Relaxed structures from a DFT study of one CO molecule in amorphous SiO2 with one OH group to six Si (modelled as Si36O75H6)

They can include metastable forms, forms that only their symmetry keeps from distorting, and reference structures, such as a clean host or a free molecule. Many lattices were held, and may come from another functional. Learned potentials proposed many of the starting structures, and made any amorphous part.

A cell of the film with one added CO (1 C, 6 H, 76 O and 36 Si atoms), relaxed in r2SCAN+rVV10:
119
Lattice="11.9688 -0.2539 -0.1469 -0.2523 11.9555 0.0988 -0.1467 0.0987 11.6706" pbc="T T T"
Si 11.324 1.614 -0.056
O 10.841 9.966 -0.022
O 3.49 0.845 0.075
O 7.777 3.174 0.115
O 5.164 3.309 0.29
Si 8.045 4.778 0.313
O 0.939 1.628 0.364
Si -0.012 4.692 0.351
Si 4.967 9.153 0.362
O 6.608 5.477 0.593
O 4.894 10.769 0.664
Si 5.129 4.836 0.843
O 10.602 1.177 1.318
O 8.804 8.874 1.306
O 9.056 5.13 1.531
O 5.431 8.386 1.696
O 11.607 4.351 1.792
H 5.636 0.053 2.25
H 6.133 8.729 2.268
O 4.749 4.836 2.39
Si 10.177 4.596 2.543
Si 10.865 0.195 2.576
O 5.417 0.937 2.576
O 9.478 11.022 2.671
O 0.073 11.653 2.718
Si 9.066 9.466 2.793
O 2.87 0.234 2.874
O 9.566 3.26 3.234
Si 4.097 1.107 3.501
O 3.746 2.681 3.61
H 10.219 7.667 3.59
O 10.201 8.638 3.582
O 7.637 9.498 3.597
Si 1.385 11.362 3.605
Si 4.518 4.105 3.805
O 10.557 5.634 3.751
O 1.733 9.766 3.814
O 10.719 1.051 3.974
C 7.217 6.558 4.008
O 6.182 6.848 4.373
Si 10.173 2.483 4.52
O 5.978 3.873 4.452
O 3.596 5.121 4.652
O 1.055 5.66 4.92
O 4.085 9.79 4.938
O 4.341 0.517 5.01
Si 11.476 5.124 5.018
O 11.288 3.501 5.138
Si 2.593 9.178 5.089
Si 7.55 10.124 5.114
H 9.229 11.701 5.142
O 1.095 11.957 5.083
O 6.298 11.125 5.222
O 2.701 7.588 5.273
H 6.145 3.595 5.363
Si 2.533 5.984 5.473
O 8.912 10.875 5.529
Si 4.744 11.093 5.64
O 9.087 2.188 5.691
O 7.365 8.913 6.161
O 10.977 5.959 6.307
O 1.913 9.841 6.439
Si 1.019 11.214 6.508
O 11.471 10.525 6.637
O 2.689 5.528 7.032
O 8.473 6.711 7.042
Si 8.621 2.862 7.1
O 7.015 3.099 7.069
O 4.495 10.929 7.229
O 9.326 4.275 7.299
Si 9.772 5.805 7.377
Si 8.167 8.26 7.391
O 1.793 0.32 7.506
O 1.954 3.021 7.477
O 4.52 3.657 7.581
O 9.604 8.951 7.621
Si 3.011 4.189 7.894
Si 10.542 10.208 7.908
O 5.54 1.227 8.03
O 11.668 1.554 8.032
Si 5.79 2.805 8.101
Si 1.326 1.712 8.192
H 2.287 9.139 8.298
O 9.67 11.503 8.305
O 9.052 1.951 8.366
Si 5.083 11.645 8.545
O 7.286 8.402 8.736
Si 10.307 1.008 8.752
O 10.342 6.197 8.828
O 6.472 10.915 8.943
O 11.536 9.884 9.139
O 2.662 9.23 9.184
O 2.893 4.475 9.478
O 6.194 3.213 9.606
O 1.9 1.69 9.692
Si 6.941 9.604 9.767
O 4.133 11.603 9.853
O 2.089 6.832 10.162
O 10.571 0.908 10.348
Si 9.923 6.348 10.374
Si 2.254 8.398 10.501
O 8.593 5.458 10.644
O 8.249 10.058 10.608
Si 2.567 5.421 10.746
O 9.605 7.868 10.748
O 5.819 9.046 10.772
Si 0.029 10.187 10.83
Si 1.858 0.94 11.119
O 0.824 8.829 11.143
O 1.059 11.394 11.063
O 5.999 1.123 11.245
Si 6.231 2.716 11.153
O 11.009 3.276 11.231
Si 4.679 0.17 11.268
O 11.171 5.88 11.274
Si 9.3 9.242 11.517
O 3.874 5.706 11.645
O 3.376 8.685 11.622
O 1.416 4.752 11.687

A cell of the film with one added CO (1 C, 6 H, 76 O and 36 Si atoms), relaxed in r2SCAN+rVV10:
119
Lattice="11.9688 -0.2539 -0.1469 -0.2523 11.9555 0.0988 -0.1467 0.0987 11.6706" pbc="T T T"
Si 11.287 1.598 -0.057
O 10.887 9.967 -0.014
O 3.474 0.862 0.051
O 7.764 3.18 0.054
O 5.159 3.3 0.317
Si 8.031 4.782 0.275
O 0.902 1.607 0.364
Si -0.029 4.67 0.353
Si 4.985 9.153 0.357
O 6.592 5.482 0.532
O 4.852 10.767 0.653
Si 5.122 4.839 0.831
O 10.565 1.166 1.32
O 8.865 8.819 1.297
O 9.024 5.106 1.52
O 5.432 8.391 1.698
O 11.583 4.317 1.793
H 5.637 0.066 2.248
H 6.172 8.678 2.251
O 4.77 4.873 2.382
Si 10.146 4.565 2.53
Si 10.852 0.187 2.577
O 5.452 0.949 2.598
O 9.506 10.972 2.665
O 0.091 11.71 2.728
Si 9.114 9.411 2.786
O 2.881 0.341 2.91
O 9.528 3.235 3.223
Si 4.153 1.143 3.548
H 10.3 7.628 3.569
O 10.264 8.598 3.572
O 7.683 9.404 3.583
Si 1.403 11.442 3.621
O 3.886 2.727 3.714
O 10.515 5.609 3.74
Si 4.577 4.202 3.832
O 1.75 9.844 3.814
O 10.663 1.027 3.98
Si 10.126 2.465 4.518
O 6.041 4.129 4.503
O 3.582 5.202 4.614
O 1.021 5.639 4.897
O 4.092 9.753 4.947
O 1.35 0.065 5.004
O 4.383 0.484 5.03
Si 11.444 5.099 5.005
O 11.253 3.477 5.123
Si 2.574 9.21 5.086
Si 7.571 10.047 5.09
H 9.24 11.636 5.119
O 6.321 11.052 5.176
O 2.61 7.616 5.269
H 6.209 3.801 5.398
Si 2.49 6.006 5.451
O 8.925 10.812 5.512
Si 4.78 11.048 5.637
O 9.038 2.193 5.691
O 7.377 8.845 6.148
O 10.949 5.931 6.296
O 1.92 9.889 6.437
Si 1.024 11.258 6.517
O 11.478 10.562 6.64
O 2.663 5.531 7.005
Si 8.588 2.853 7.113
O 6.989 3.138 7.082
O 8.474 6.678 7.113
O 4.563 10.879 7.232
O 9.34 4.237 7.347
Si 9.78 5.771 7.404
Si 8.2 8.245 7.393
O 1.79 0.35 7.531
O 1.863 3.052 7.465
O 4.448 3.602 7.534
O 9.653 8.917 7.566
Si 2.962 4.184 7.865
Si 10.556 10.189 7.9
O 5.542 1.216 7.982
O 11.617 1.53 8.035
Si 5.743 2.801 8.076
Si 1.276 1.734 8.198
H 2.281 9.12 8.282
O 9.651 11.456 8.319
O 8.993 1.898 8.355
Si 5.104 11.646 8.539
O 5.825 5.976 8.573
O 7.351 8.476 8.746
Si 10.259 0.974 8.754
O 10.398 6.163 8.837
C 5.055 6.767 8.844
O 6.506 10.972 8.985
O 11.543 9.851 9.133
O 2.643 9.228 9.171
O 2.878 4.481 9.45
O 6.1 3.194 9.595
O 1.858 1.75 9.696
Si 6.994 9.66 9.791
O 4.13 11.611 9.831
O 2.049 6.819 10.166
O 10.524 0.895 10.351
Si 9.947 6.353 10.37
Si 2.27 8.383 10.487
O 8.599 5.487 10.63
O 8.299 10.097 10.641
Si 2.54 5.406 10.732
O 9.646 7.888 10.702
O 5.881 9.082 10.796
Si 0.059 10.184 10.816
O 1.072 11.411 11.004
Si 1.839 0.962 11.103
Si 6.201 2.711 11.142
O 5.984 1.115 11.25
O 10.98 3.263 11.227
O 0.864 8.843 11.164
Si 4.658 0.17 11.253
O 11.164 5.877 11.307
Si 9.35 9.242 11.514
O 3.849 5.681 11.631
O 3.423 8.645 11.582
O 1.395 4.72 11.67

A cell of the film with one added CO (1 C, 6 H, 76 O and 36 Si atoms), relaxed in r2SCAN+rVV10:
119
Lattice="11.9688 -0.2539 -0.1469 -0.2523 11.9555 0.0988 -0.1467 0.0987 11.6706" pbc="T T T"
O 3.486 0.988 0.03
Si 11.268 1.607 0.001
Si 9.533 9.089 -0.023
O 10.898 9.973 0.03
O 7.803 3.135 0.107
O 1.594 4.508 0.06
O 4.027 5.57 0.074
O 5.196 3.27 0.326
Si 8.098 4.737 0.327
O 4.538 10.652 0.333
Si 0.02 4.637 0.412
O 0.879 1.626 0.452
O 6.652 5.439 0.585
H 3.877 7.239 0.788
Si 5.192 4.78 0.887
O 3.966 8.188 0.981
O 10.535 1.169 1.372
O 9.056 8.734 1.476
O 9.085 5.078 1.573
O 11.644 4.292 1.853
O 4.831 4.819 2.429
Si 10.897 0.218 2.635
H 5.999 0.276 2.567
O 5.506 1.105 2.616
Si 10.214 4.571 2.598
O 0.151 11.783 2.73
C 5.801 8.423 2.837
O 9.595 10.965 2.778
O 2.948 0.409 2.936
Si 9.374 9.368 2.933
O 9.581 3.261 3.312
O 5.695 7.464 3.444
Si 4.215 1.204 3.593
H 10.727 7.719 3.642
O 10.682 8.687 3.595
Si 1.46 11.508 3.625
O 3.9 2.773 3.834
O 10.625 5.622 3.789
O 1.808 9.912 3.827
Si 4.639 4.231 3.916
O 8.07 9.235 3.879
O 10.716 1.055 4.044
Si 10.187 2.491 4.601
O 6.11 4.129 4.559
O 3.688 5.298 4.664
O 1.37 0.147 4.997
O 4.494 0.474 5.03
O 1.127 5.613 4.979
O 4.14 9.748 4.965
O 6.403 10.988 5.028
Si 11.539 5.115 5.069
Si 2.609 9.26 5.102
O 11.323 3.497 5.199
Si 7.718 10.068 5.221
H 9.376 11.672 5.192
O 2.61 7.669 5.343
H 6.297 3.896 5.48
Si 2.576 6.05 5.535
Si 4.895 11.027 5.6
O 8.958 10.969 5.706
O 9.098 2.232 5.776
O 11.062 5.992 6.338
O 7.407 9.011 6.399
O 1.966 10.012 6.427
Si 1.025 11.352 6.511
O 11.485 10.632 6.648
O 7.063 3.308 7.135
O 2.805 5.536 7.074
O 8.594 6.77 7.144
Si 8.651 2.954 7.168
O 4.744 10.878 7.205
O 9.441 4.32 7.353
Si 9.889 5.848 7.442
O 1.783 0.439 7.529
O 1.879 3.115 7.563
O 4.499 3.502 7.59
Si 8.266 8.298 7.554
H 1.748 8.976 7.745
O 9.706 9.003 7.755
O 5.902 1.183 7.889
Si 3.052 4.179 7.934
Si 10.555 10.344 7.934
O 11.589 1.607 8.043
Si 5.856 2.777 8.091
Si 1.245 1.79 8.241
O 9.582 11.579 8.309
O 1.476 8.291 8.38
O 9.001 2.037 8.457
Si 5.232 11.674 8.515
Si 10.245 1.061 8.797
O 10.471 6.195 8.902
O 7.406 8.373 8.915
O 11.578 10.241 9.176
O 6.454 10.853 9.182
O 3.022 4.454 9.531
O 6.147 3.121 9.637
O 4.105 11.893 9.66
O 1.739 1.734 9.762
Si 1.921 8.26 9.915
Si 6.957 9.525 9.962
O 3.318 9.055 10.171
O 2.027 6.716 10.315
O 10.534 0.915 10.388
Si 10.018 6.335 10.44
O 8.682 5.438 10.687
Si 2.587 5.327 10.816
O 9.694 7.857 10.803
Si 0.061 10.27 10.848
O 0.79 8.842 10.931
O 5.813 8.876 10.892
O 8.223 9.984 10.863
Si 4.593 0.221 11.158
Si 1.817 0.991 11.187
Si 6.247 2.649 11.187
O 1.151 11.392 11.218
O 5.992 1.054 11.318
O 10.97 3.272 11.285
O 11.252 5.859 11.361
Si 4.326 9.222 11.442

A cell of the film with one added CO (1 C, 6 H, 76 O and 36 Si atoms), relaxed in r2SCAN+rVV10:
119
Lattice="11.9688 -0.2539 -0.1469 -0.2523 11.9555 0.0988 -0.1467 0.0987 11.6706" pbc="T T T"
O 3.436 0.894 0.04
Si 11.206 1.47 -0.002
O 10.944 9.894 0.038
O 7.71 3.091 0.114
O 1.535 4.384 0.069
O 3.938 5.543 0.123
O 5.101 3.238 0.292
O 0.82 1.505 0.431
Si -0.04 4.508 0.421
Si 8.014 4.687 0.372
O 4.579 10.614 0.445
O 6.569 5.375 0.671
Si 5.093 4.724 0.918
H 4.108 7.297 1.235
O 10.484 0.994 1.365
O 4.478 8.181 1.36
O 9.008 8.678 1.387
O 7.256 11.19 1.371
O 9.022 4.977 1.613
O 11.591 4.167 1.866
C 7.704 0.084 1.998
O 4.697 4.702 2.458
Si 10.912 0.083 2.642
Si 10.164 4.448 2.611
O 5.4 1.247 2.697
O 0.203 11.761 2.71
O 9.733 10.748 2.837
Si 9.264 9.201 2.899
O 2.965 0.404 2.983
H 6.282 1.45 3.037
O 9.533 3.133 3.317
Si 1.474 11.493 3.649
Si 4.142 1.246 3.72
H 10.399 7.378 3.664
O 10.406 8.349 3.651
O 7.857 9.23 3.71
O 10.575 5.492 3.809
O 1.793 9.894 3.854
O 10.692 0.934 4.036
Si 4.528 4.201 3.981
O 3.715 2.781 4.058
O 6.031 4.03 4.547
Si 10.158 2.364 4.599
O 3.684 5.361 4.716
O 1.351 0.136 5.012
O 1.089 5.537 5.009
O 4.129 9.706 4.976
O 4.473 0.455 5.111
Si 11.503 4.999 5.088
Si 2.591 9.242 5.131
Si 7.641 9.957 5.144
O 6.386 10.974 5.102
H 9.348 11.504 5.147
O 11.294 3.376 5.195
O 2.521 7.656 5.378
H 6.239 3.819 5.47
Si 2.515 6.041 5.579
O 8.953 10.763 5.623
Si 4.869 10.984 5.636
O 9.061 2.097 5.767
O 7.369 8.835 6.274
O 11.005 5.859 6.36
O 1.985 10.026 6.452
Si 1.003 11.33 6.523
O 11.475 10.558 6.628
Si 8.584 2.821 7.15
O 6.994 3.162 7.088
O 2.74 5.526 7.115
O 8.53 6.651 7.167
O 4.713 10.798 7.239
O 9.356 4.195 7.335
Si 9.819 5.718 7.453
Si 8.212 8.204 7.488
O 1.721 0.419 7.556
O 1.814 3.107 7.567
O 4.441 3.496 7.567
O 9.658 8.904 7.66
H 2.015 9.098 7.915
Si 10.523 10.226 7.887
O 5.727 1.142 7.969
Si 2.997 4.158 7.953
O 11.536 1.575 8.076
Si 5.774 2.739 8.084
Si 1.193 1.781 8.254
O 9.582 11.486 8.256
O 8.926 1.91 8.444
O 1.8 8.341 8.482
Si 5.171 11.597 8.557
Si 10.195 0.963 8.785
O 7.35 8.368 8.843
O 10.403 6.032 8.918
O 11.51 10.031 9.145
O 6.468 10.86 9.179
O 6.108 3.148 9.607
O 3.005 4.395 9.557
O 4.042 11.684 9.717
O 1.73 1.753 9.764
Si 7.017 9.531 9.924
Si 2.023 8.166 10.053
O 1.89 6.593 10.311
O 10.466 0.794 10.377
Si 9.967 6.239 10.454
O 3.438 8.758 10.552
O 8.589 5.42 10.742
O 8.36 9.967 10.712
Si 2.524 5.246 10.846
O 9.734 7.788 10.763
Si 0.064 10.177 10.806
O 0.844 8.789 10.978
O 5.972 8.921 10.981
Si 1.784 0.935 11.15
Si 6.159 2.637 11.146
O 1.13 11.348 11.06
Si 4.553 0.127 11.19
O 5.906 1.044 11.235
O 10.898 3.142 11.308
O 11.181 5.73 11.384
Si 9.423 9.132 11.591
Si 4.529 9.144 11.683

A cell of the film (6 H, 75 O and 36 Si atoms), relaxed in r2SCAN+rVV10:
117
Lattice="11.9688 -0.2539 -0.1469 -0.2523 11.9555 0.0988 -0.1467 0.0987 11.6706" pbc="T T T"
Si 11.291 1.573 -0.042
O 1.563 4.595 0.019
O 10.867 9.949 -0.031
O 3.471 0.839 0.065
O 7.778 3.152 0.076
O 5.174 3.283 0.346
Si 8.051 4.754 0.284
O 0.903 1.572 0.386
Si -0.01 4.643 0.364
Si 4.971 9.139 0.38
O 6.616 5.461 0.544
O 4.859 10.757 0.662
Si 5.144 4.826 0.85
O 10.562 1.147 1.332
O 8.849 8.819 1.299
O 9.045 5.089 1.523
O 5.431 8.388 1.723
O 11.598 4.291 1.803
H 5.618 0.045 2.241
H 6.174 8.68 2.271
O 4.796 4.872 2.402
Si 10.162 4.546 2.538
Si 10.847 0.171 2.593
O 5.439 0.931 2.587
O 9.496 10.961 2.684
O 0.082 11.686 2.745
Si 9.102 9.399 2.791
O 2.872 0.319 2.923
O 9.536 3.223 3.237
Si 4.145 1.134 3.542
H 10.289 7.611 3.565
O 10.252 8.58 3.569
O 7.67 9.388 3.589
Si 1.395 11.421 3.638
O 3.875 2.719 3.696
O 10.53 5.596 3.742
Si 4.581 4.185 3.842
O 1.737 9.823 3.834
O 10.669 1.015 3.994
Si 10.134 2.453 4.533
O 6.039 4.086 4.521
O 3.591 5.186 4.631
O 1.031 5.626 4.909
O 1.347 0.045 5.023
O 4.39 0.491 5.029
Si 11.453 5.09 5.012
O 4.078 9.756 4.959
O 11.26 3.469 5.136
Si 2.567 9.195 5.106
Si 7.558 10.019 5.101
O 6.314 11.034 5.191
H 9.215 11.614 5.15
O 2.62 7.601 5.286
H 6.2 3.773 5.422
Si 2.499 5.991 5.469
O 8.912 10.779 5.529
Si 4.77 11.051 5.642
O 9.049 2.177 5.708
O 7.36 8.809 6.148
O 10.953 5.931 6.296
O 1.909 9.867 6.46
Si 1.003 11.23 6.531
O 11.455 10.519 6.631
O 2.665 5.515 7.022
Si 8.604 2.842 7.129
O 7.007 3.135 7.104
O 8.47 6.647 7.123
O 4.539 10.899 7.235
O 9.368 4.221 7.357
Si 9.791 5.759 7.41
Si 8.161 8.207 7.407
O 1.903 3.022 7.479
O 1.758 0.319 7.553
O 4.483 3.622 7.556
O 9.598 8.91 7.609
Si 2.984 4.175 7.883
Si 10.532 10.172 7.9
O 5.564 1.214 8.017
O 11.622 1.543 8.05
Si 5.763 2.799 8.101
Si 1.281 1.721 8.213
H 2.299 9.133 8.312
O 9.658 11.46 8.315
O 8.998 1.893 8.378
Si 5.101 11.636 8.549
O 7.278 8.398 8.745
Si 10.269 0.97 8.766
O 10.412 6.156 8.841
O 6.486 10.919 8.979
O 11.536 9.836 9.121
O 2.707 9.175 9.188
O 2.892 4.46 9.469
O 6.114 3.209 9.619
O 1.855 1.731 9.714
Si 6.953 9.596 9.786
O 4.124 11.603 9.839
O 2.074 6.797 10.188
O 10.532 0.872 10.362
Si 9.963 6.321 10.378
Si 2.272 8.364 10.508
O 8.623 5.441 10.631
O 8.273 10.032 10.616
O 9.647 7.848 10.727
Si 2.562 5.383 10.753
O 5.839 9.044 10.802
Si 0.043 10.167 10.807
O 1.066 11.385 11.006
Si 1.837 0.934 11.115
O 0.846 8.82 11.139
O 5.983 1.104 11.247
Si 6.21 2.699 11.16
O 10.997 3.238 11.237
Si 4.659 0.157 11.26
O 11.187 5.848 11.308
Si 9.333 9.213 11.51
O 3.87 5.665 11.65
O 3.395 8.639 11.632
